Relaxed crystal structures

CaThF6 (P21/m), relaxed in r2SCAN:
{"group": "P2_1/m", "cell": {"a": 6.66, "b": 7.096, "c": 4.471, "beta": 90.37}, "sites": [["Th", "2e", 0.3556, 0.25, 0.0704], ["Ca", "2e", 0.8713, 0.25, 0.4483], ["F", "2e", 0.5098, 0.25, 0.5813], ["F", "2e", 0.0281, 0.25, 0.9145], ["F", "4f", 0.1693, 0.0639, 0.3873], ["F", "4f", 0.6603, 0.066, 0.1156]]}

CdThF6 (P21/m), relaxed in r2SCAN:
{"group": "P2_1/m", "cell": {"a": 6.567, "b": 7.066, "c": 4.504, "beta": 91.09}, "sites": [["Th", "2e", 0.3543, 0.25, 0.0691], ["Cd", "2e", 0.8688, 0.25, 0.4546], ["F", "2e", 0.5109, 0.25, 0.5839], ["F", "2e", 0.0264, 0.25, 0.9029], ["F", "4f", 0.167, 0.0626, 0.3815], ["F", "4f", 0.6627, 0.0658, 0.1215]]}

CdThF6 (Pmma), relaxed in r2SCAN:
{"group": "Pmma", "cell": {"a": 7.031, "b": 4.047, "c": 6.986}, "sites": [["Th", "2e", 0.25, 0, 0.3286], ["Cd", "2f", 0.25, 0.5, 0.8405], ["F", "2f", 0.25, 0.5, 0.5068], ["F", "2e", 0.25, 0, -0.0027], ["F", "4j", 0.0759, 0.5, 0.1808], ["F", "4i", 0.0763, 0, 0.6568]]}

SrThF6 (C2/m), relaxed in r2SCAN:
{"group": "I2/m", "cell": {"a": 7.216, "b": 4.079, "c": 14.735, "beta": 90.75}, "sites": [["Th", "4i", 0.3255, 0, 0.1242], ["Sr", "4i", 0.3274, 0, 0.6223], ["F", "4i", 0.9921, 0, 0.601], ["F", "4i", 0.0099, 0, 0.1424], ["F", "4i", 0.6594, 0, 0.5487], ["F", "4i", 0.675, 0, 0.0318], ["F", "4i", 0.7295, 0, 0.7104], ["F", "4i", 0.6078, 0, 0.2075]]}

CdThF6 (C2/m), relaxed in r2SCAN:
{"group": "I2/m", "cell": {"a": 6.968, "b": 4.083, "c": 14.322, "beta": 93.5}, "sites": [["Th", "4i", 0.3483, 0, 0.1253], ["Cd", "4i", 0.3562, 0, 0.6137], ["F", "4i", 0.0292, 0, 0.6101], ["F", "4i", 0.0129, 0, 0.1279], ["F", "4i", 0.6763, 0, 0.5425], ["F", "4i", 0.669, 0, 0.0393], ["F", "4i", 0.7519, 0, 0.7084], ["F", "4i", 0.6035, 0, 0.2323]]}

CdThF6 (Cmmm), relaxed in r2SCAN:
{"group": "Cmmm", "cell": {"a": 10.046, "b": 10.12, "c": 3.938}, "sites": [["Cd", "4i", 0, 0.1995, 0], ["Th", "4h", 0.2912, 0, 0.5], ["F", "4g", 0.1294, 0, 0], ["F", "4j", 0, 0.3814, 0.5], ["F", "8p", 0.1593, 0.3687, 0], ["F", "8q", 0.1342, 0.1647, 0.5]]}

CaThF6 (Cmmm), relaxed in r2SCAN:
{"group": "Cmmm", "cell": {"a": 10.087, "b": 10.234, "c": 3.934}, "sites": [["Ca", "4i", 0, 0.2019, 0], ["Th", "4h", 0.2897, 0, 0.5], ["F", "4g", 0.1287, 0, 0], ["F", "4j", 0, 0.3809, 0.5], ["F", "8p", 0.1608, 0.3708, 0], ["F", "8q", 0.1355, 0.1641, 0.5]]}

MnThF6 (Cmmm), relaxed in r2SCAN:
{"group": "Cmmm", "cell": {"a": 9.953, "b": 9.835, "c": 3.927}, "sites": [["Mn", "4i", 0, 0.1977, 0], ["Th", "4h", 0.2914, 0, 0.5], ["F", "4g", 0.1272, 0, 0], ["F", "4j", 0, 0.38, 0.5], ["F", "8p", 0.1563, 0.3633, 0], ["F", "8q", 0.1304, 0.1654, 0.5]]}

SrThF6 (Cmmm), relaxed in r2SCAN:
{"group": "Cmmm", "cell": {"a": 10.243, "b": 10.705, "c": 3.981}, "sites": [["Sr", "4i", 0, 0.2038, 0], ["Th", "4h", 0.2907, 0, 0.5], ["F", "4g", 0.1316, 0, 0], ["F", "4j", 0, 0.3831, 0.5], ["F", "8p", 0.1619, 0.3785, 0], ["F", "8q", 0.144, 0.1606, 0.5]]}

CaThF6 (P-6m2), relaxed in HSE06:
{"group": "P-6m2", "cell": {"a": 4.099, "c": 7.185}, "sites": [["Th", "1c", "1/3", "2/3", 0], ["Ca", "1f", "2/3", "1/3", 0.5], ["F", "1a", 0, 0, 0], ["F", "1b", 0, 0, 0.5], ["F", "2h", "1/3", "2/3", 0.3041], ["F", "2i", "2/3", "1/3", 0.161]]}

CaThF6 (Cmmm), relaxed in PBEsol:
{"group": "Cmmm", "cell": {"a": 10.022, "b": 10.241, "c": 3.908}, "sites": [["Ca", "4i", 0, 0.2015, 0], ["Th", "4h", 0.29, 0, 0.5], ["F", "4g", 0.129, 0, 0], ["F", "4j", 0, 0.3813, 0.5], ["F", "8p", 0.1608, 0.3713, 0], ["F", "8q", 0.1355, 0.1633, 0.5]]}
